Relaxed structures: F-43m InSb(100) on P3121 Te(10-10)

8 cells of InSb(100) on 6 of Te(10-10), with [011] along [1-210]; the film is strained by −3.2% and −3.3% in the plane and +3.8% along its normal. The learned potential PET-MAD placed the film on the substrate, for up to three pairs of terminations. DFT then relaxed up to 6 Å on each side of the interface, with the rest of the substrate held and the rest of the film rigid, and the same atoms of each slab alone.

The strained slab of F-43m InSb(100) alone (56 In and 56 Sb atoms), relaxed in r2SCAN+rVV10:
112
Lattice="8.9331 0 0 0 17.851 0 0 0 33.6" pbc="T T F"
In 8.291 3.369 6.44
In 3.825 7.832 6.439
In 8.291 12.295 6.439
In 3.825 16.757 6.439
Sb 2.103 3.369 6.555
Sb 5.546 3.369 6.553
Sb 1.079 7.832 6.553
Sb 6.57 7.832 6.554
Sb 2.103 12.294 6.554
Sb 5.546 12.294 6.553
Sb 1.079 16.756 6.553
Sb 6.57 16.757 6.554
In 1.59 1.137 8.326
In 6.056 1.138 8.327
In 1.59 5.601 8.327
In 6.056 5.6 8.326
In 1.59 10.063 8.326
In 6.056 10.064 8.327
In 1.59 14.526 8.327
In 6.056 14.525 8.326
Sb 3.822 1.12 10.039
Sb 8.289 1.157 10.039
Sb 3.823 5.62 10.039
Sb 8.289 5.583 10.039
Sb 3.822 10.046 10.039
Sb 8.289 10.083 10.039
Sb 3.823 14.546 10.039
Sb 8.289 14.508 10.039
In 3.816 3.37 11.729
In 8.282 3.37 11.729
In 3.816 7.833 11.729
In 8.282 7.833 11.729
In 3.816 12.296 11.729
In 8.282 12.296 11.729
In 3.816 16.758 11.729
In 8.282 16.758 11.729
Sb 1.583 3.37 13.422
Sb 6.049 3.37 13.422
Sb 1.583 7.833 13.422
Sb 6.049 7.833 13.422
Sb 1.583 12.296 13.422
Sb 6.049 12.296 13.422
Sb 1.583 16.758 13.422
Sb 6.049 16.758 13.422
In 1.583 1.139 15.116
In 6.049 1.139 15.116
In 1.583 5.601 15.116
In 6.049 5.601 15.116
In 1.583 10.064 15.116
In 6.049 10.064 15.116
In 1.583 14.527 15.116
In 6.049 14.527 15.116
Sb 3.816 1.139 16.809
Sb 8.282 1.139 16.809
Sb 3.816 5.601 16.809
Sb 8.282 5.601 16.809
Sb 3.816 10.064 16.809
Sb 8.282 10.064 16.809
Sb 3.816 14.527 16.809
Sb 8.282 14.527 16.809
In 3.816 3.37 18.502
In 8.282 3.37 18.502
In 3.816 7.833 18.502
In 8.282 7.833 18.502
In 3.816 12.296 18.502
In 8.282 12.296 18.502
In 3.816 16.758 18.502
In 8.282 16.758 18.502
Sb 1.583 3.37 20.196
Sb 6.049 3.37 20.196
Sb 1.583 7.833 20.196
Sb 6.049 7.833 20.196
Sb 1.583 12.296 20.196
Sb 6.049 12.296 20.196
Sb 1.583 16.758 20.196
Sb 6.049 16.758 20.196
In 1.583 1.139 21.889
In 6.049 1.139 21.889
In 1.583 5.601 21.889
In 6.049 5.601 21.889
In 1.583 10.064 21.889
In 6.049 10.064 21.889
In 1.583 14.527 21.889
In 6.049 14.527 21.889
Sb 3.797 1.143 23.566
Sb 8.303 1.138 23.563
Sb 3.837 5.601 23.563
Sb 8.263 5.605 23.566
Sb 3.797 10.068 23.566
Sb 8.303 10.064 23.563
Sb 3.837 14.527 23.563
Sb 8.263 14.531 23.566
In 3.82 3.372 25.292
In 8.276 3.371 25.288
In 3.81 7.834 25.288
In 8.286 7.834 25.292
In 3.82 12.297 25.292
In 8.276 12.297 25.288
In 3.81 16.759 25.288
In 8.286 16.76 25.292
Sb 6.05 2.933 27.043
Sb 1.583 3.837 27.03
Sb 1.583 7.396 27.043
Sb 6.049 8.3 27.03
Sb 6.05 11.859 27.043
Sb 1.583 12.763 27.03
Sb 1.583 16.322 27.043
Sb 6.049 17.226 27.03
In 1.592 1.155 27.057
In 6.058 5.617 27.057
In 1.592 10.08 27.057
In 6.058 14.543 27.057

The interface (56 In, 56 Sb and 108 Te atoms), relaxed in r2SCAN+rVV10:
220
Lattice="8.9331 0 0 0 17.851 0 0 0 60.48" pbc="T T F"
Te 2.749 5.838 6.797
Te 7.215 5.838 6.797
Te 2.749 11.788 6.797
Te 7.215 11.788 6.797
Te 2.749 17.738 6.797
Te 7.215 17.738 6.797
Te 1.069 1.902 7.71
Te 5.535 1.902 7.71
Te 1.069 7.852 7.71
Te 5.535 7.852 7.71
Te 1.069 13.802 7.71
Te 5.535 13.802 7.71
Te 2.817 3.876 8.822
Te 7.284 3.876 8.822
Te 2.817 9.826 8.822
Te 7.284 9.826 8.822
Te 2.817 15.777 8.822
Te 7.284 15.777 8.822
Te 0.573 5.936 10.717
Te 5.039 5.936 10.717
Te 0.573 11.886 10.717
Te 5.039 11.886 10.717
Te 0.573 17.837 10.717
Te 5.039 17.837 10.717
Te 3.282 1.983 11.731
Te 7.748 1.983 11.731
Te 3.282 7.934 11.731
Te 7.748 7.934 11.731
Te 3.282 13.884 11.731
Te 7.748 13.884 11.731
Te 0.592 3.967 12.757
Te 5.059 3.967 12.757
Te 0.592 9.917 12.757
Te 5.059 9.917 12.757
Te 0.592 15.868 12.757
Te 5.059 15.868 12.757
Te 2.826 0 14.573
Te 7.292 0 14.573
Te 2.826 5.95 14.573
Te 7.292 5.95 14.573
Te 2.826 11.901 14.573
Te 7.292 11.901 14.573
Te 1.048 1.983 15.599
Te 5.515 1.983 15.599
Te 1.048 7.934 15.599
Te 5.515 7.934 15.599
Te 1.048 13.884 15.599
Te 5.515 13.884 15.599
Te 2.826 3.967 16.625
Te 7.292 3.967 16.625
Te 2.826 9.917 16.625
Te 7.292 9.917 16.625
Te 2.826 15.868 16.625
Te 7.292 15.868 16.625
Te 0.592 0 18.441
Te 5.059 0 18.441
Te 0.592 5.95 18.441
Te 5.059 5.95 18.441
Te 0.592 11.901 18.441
Te 5.059 11.901 18.441
Te 3.282 1.983 19.467
Te 7.748 1.983 19.467
Te 3.282 7.934 19.467
Te 7.748 7.934 19.467
Te 3.282 13.884 19.467
Te 7.748 13.884 19.467
Te 0.592 3.967 20.493
Te 5.059 3.967 20.493
Te 0.592 9.917 20.493
Te 5.059 9.917 20.493
Te 0.592 15.868 20.493
Te 5.059 15.868 20.493
Te 2.826 0 22.309
Te 7.292 0 22.309
Te 2.826 5.95 22.309
Te 7.292 5.95 22.309
Te 2.826 11.901 22.309
Te 7.292 11.901 22.309
Te 1.048 1.983 23.335
Te 5.515 1.983 23.335
Te 1.048 7.934 23.335
Te 5.515 7.934 23.335
Te 1.048 13.884 23.335
Te 5.515 13.884 23.335
Te 2.872 3.939 24.345
Te 7.318 3.925 24.322
Te 2.774 9.927 24.364
Te 7.282 9.899 24.352
Te 2.717 15.948 24.394
Te 7.164 15.946 24.398
Te 3.449 1.206 26.143
Te 5.247 11.985 26.131
Te 0.769 12.148 26.055
Te 7.898 1.003 26.266
Te 5.047 5.719 27.093
Te 3.004 7.522 27.175
Te 3.375 13.74 27.151
Te 8.059 14.001 27.328
Te 0.026 5.15 27.43
Te 7.304 7.381 27.465
Te 5.768 1.978 27.835
Te 1.384 1.867 27.969
Te 0.58 16.373 28.111
Te 0.724 10.257 28.249
Te 5.263 10.156 28.32
Te 4.844 16.079 28.257
Te 7.878 3.644 29.517
Sb 2.013 7.547 29.829
Sb 7.474 10.94 29.857
Te 3.414 2.781 29.978
Sb 2.726 15.669 30.085
In 7.231 16.029 30.072
In 3.138 9.84 31.11
Sb 7.221 0.791 31.307
In 2.93 12.778 31.29
In 7.451 13.564 31.348
In 2.853 0.411 31.439
In 2.891 5.274 31.386
In 7.415 5.799 31.386
In 7.551 8.631 31.577
Sb 5.116 13.659 32.939
Sb 0.636 4.871 33.026
Sb 5.212 4.898 32.951
Sb 0.951 9.271 33.028
Sb 5.2 9.307 33.019
Sb 0.785 13.642 33
Sb 0.526 0.377 33.053
Sb 5.12 0.333 33.152
In 0.684 2.657 34.724
In 5.161 2.695 34.707
In 0.723 7.065 34.743
In 5.131 7.072 34.718
In 0.673 11.449 34.74
In 5.179 11.502 34.732
In 5.17 15.84 34.717
In 0.685 15.902 34.689
Sb 2.927 2.603 36.414
Sb 7.394 2.603 36.414
Sb 2.927 7.066 36.414
Sb 7.394 7.066 36.414
Sb 2.927 11.528 36.414
Sb 7.394 11.528 36.414
Sb 2.927 15.991 36.414
Sb 7.394 15.991 36.414
In 2.927 0.372 38.108
In 7.394 0.372 38.108
In 2.927 4.834 38.108
In 7.394 4.834 38.108
In 2.927 9.297 38.108
In 7.394 9.297 38.108
In 2.927 13.76 38.108
In 7.394 13.76 38.108
Sb 0.694 0.372 39.801
Sb 5.16 0.372 39.801
Sb 0.694 4.834 39.801
Sb 5.16 4.834 39.801
Sb 0.694 9.297 39.801
Sb 5.16 9.297 39.801
Sb 0.694 13.76 39.801
Sb 5.16 13.76 39.801
In 0.694 2.603 41.495
In 5.16 2.603 41.495
In 0.694 7.066 41.495
In 5.16 7.066 41.495
In 0.694 11.528 41.495
In 5.16 11.528 41.495
In 0.694 15.991 41.495
In 5.16 15.991 41.495
Sb 2.927 2.603 43.188
Sb 7.394 2.603 43.188
Sb 2.927 7.066 43.188
Sb 7.394 7.066 43.188
Sb 2.927 11.528 43.188
Sb 7.394 11.528 43.188
Sb 2.927 15.991 43.188
Sb 7.394 15.991 43.188
In 2.927 0.372 44.882
In 7.394 0.372 44.882
In 2.927 4.834 44.882
In 7.394 4.834 44.882
In 2.927 9.297 44.882
In 7.394 9.297 44.882
In 2.927 13.76 44.882
In 7.394 13.76 44.882
Sb 0.694 0.372 46.575
Sb 5.16 0.372 46.575
Sb 0.694 4.834 46.575
Sb 5.16 4.834 46.575
Sb 0.694 9.297 46.575
Sb 5.16 9.297 46.575
Sb 0.694 13.76 46.575
Sb 5.16 13.76 46.575
In 0.691 2.624 48.252
In 5.157 2.579 48.273
In 0.69 7.041 48.273
In 5.158 7.086 48.252
In 0.691 11.549 48.252
In 5.157 11.504 48.273
In 0.69 15.967 48.273
In 5.158 16.012 48.252
Sb 2.91 2.659 49.975
Sb 7.405 2.654 49.975
Sb 2.939 7.117 49.975
Sb 7.377 7.122 49.975
Sb 2.91 11.585 49.975
Sb 7.405 11.579 49.975
Sb 2.939 16.042 49.975
Sb 7.377 16.048 49.975
In 2.375 0.436 51.578
In 7.916 0.435 51.596
In 3.449 4.898 51.596
In 6.842 4.898 51.578
In 2.375 9.361 51.578
In 7.916 9.361 51.596
In 3.449 13.824 51.596
In 6.842 13.824 51.578
Sb 0.688 0.122 53.711
Sb 5.154 4.585 53.711
Sb 0.688 9.048 53.711
Sb 5.154 13.51 53.711

The strained slab of F-43m InSb(100) alone (56 In and 56 Sb atoms), relaxed in r2SCAN+rVV10:
112
Lattice="8.9331 0 0 0 17.851 0 0 0 38.4" pbc="T T F"
Sb 7.756 11.134 7.128
Sb 2.292 15.813 7.116
In 8.471 15.855 8.013
In 1.583 11.135 8.055
Sb 1.611 8.212 8.255
In 7.279 13.439 8.695
Sb 7.628 0.642 8.882
In 2.749 13.615 8.948
In 7.657 6.687 9.016
In 6.878 9.545 9.248
In 3.027 17.484 9.177
In 3.077 6.145 9.659
Sb 0.639 4.851 10.371
Sb 5.502 4.967 10.418
Sb 5.108 13.68 10.51
Sb 5.349 0.384 10.621
Sb 4.465 9.362 10.599
Sb 0.438 9.165 10.684
Sb 0.502 13.75 10.669
Sb 0.799 0.479 10.754
In 5.145 2.805 12.238
In 0.696 2.822 12.337
In 0.691 6.887 12.348
In 5.186 7.177 12.258
In 0.718 11.543 12.319
In 5.161 11.47 12.283
In 5.185 15.894 12.261
In 0.684 15.975 12.328
Sb 2.929 2.612 13.99
Sb 7.395 2.612 13.99
Sb 2.929 7.074 13.99
Sb 7.395 7.074 13.99
Sb 2.929 11.537 13.99
Sb 7.395 11.537 13.99
Sb 2.929 16 13.99
Sb 7.395 16 13.99
In 2.929 0.38 15.684
In 7.395 0.38 15.684
In 2.929 4.843 15.684
In 7.395 4.843 15.684
In 2.929 9.306 15.684
In 7.395 9.306 15.684
In 2.929 13.769 15.684
In 7.395 13.769 15.684
Sb 0.695 0.38 17.377
Sb 5.162 0.38 17.377
Sb 0.695 4.843 17.377
Sb 5.162 4.843 17.377
Sb 0.695 9.306 17.377
Sb 5.162 9.306 17.377
Sb 0.695 13.769 17.377
Sb 5.162 13.769 17.377
In 0.695 2.612 19.071
In 5.162 2.612 19.071
In 0.695 7.074 19.071
In 5.162 7.074 19.071
In 0.695 11.537 19.071
In 5.162 11.537 19.071
In 0.695 16 19.071
In 5.162 16 19.071
Sb 2.929 2.612 20.764
Sb 7.395 2.612 20.764
Sb 2.929 7.074 20.764
Sb 7.395 7.074 20.764
Sb 2.929 11.537 20.764
Sb 7.395 11.537 20.764
Sb 2.929 16 20.764
Sb 7.395 16 20.764
In 2.929 0.38 22.458
In 7.395 0.38 22.458
In 2.929 4.843 22.458
In 7.395 4.843 22.458
In 2.929 9.306 22.458
In 7.395 9.306 22.458
In 2.929 13.769 22.458
In 7.395 13.769 22.458
Sb 0.695 0.38 24.151
Sb 5.162 0.38 24.151
Sb 0.695 4.843 24.151
Sb 5.162 4.843 24.151
Sb 0.695 9.306 24.151
Sb 5.162 9.306 24.151
Sb 0.695 13.769 24.151
Sb 5.162 13.769 24.151
In 0.693 2.632 25.828
In 5.159 2.587 25.849
In 0.692 7.05 25.849
In 5.16 7.095 25.828
In 5.159 11.513 25.849
In 0.693 11.558 25.828
In 0.692 15.976 25.849
In 5.16 16.02 25.828
Sb 2.912 2.668 27.552
Sb 7.407 2.663 27.551
Sb 2.94 7.125 27.551
Sb 7.378 7.131 27.552
Sb 2.912 11.594 27.552
Sb 7.407 11.588 27.551
Sb 2.94 16.051 27.551
Sb 7.378 16.056 27.552
In 2.377 0.444 29.154
In 7.918 0.444 29.172
In 3.451 4.907 29.172
In 6.843 4.907 29.154
In 2.377 9.37 29.154
In 7.918 9.37 29.172
In 3.451 13.832 29.172
In 6.843 13.833 29.154
Sb 0.689 0.131 31.287
Sb 5.156 4.594 31.287
Sb 0.689 9.056 31.287
Sb 5.156 13.519 31.287
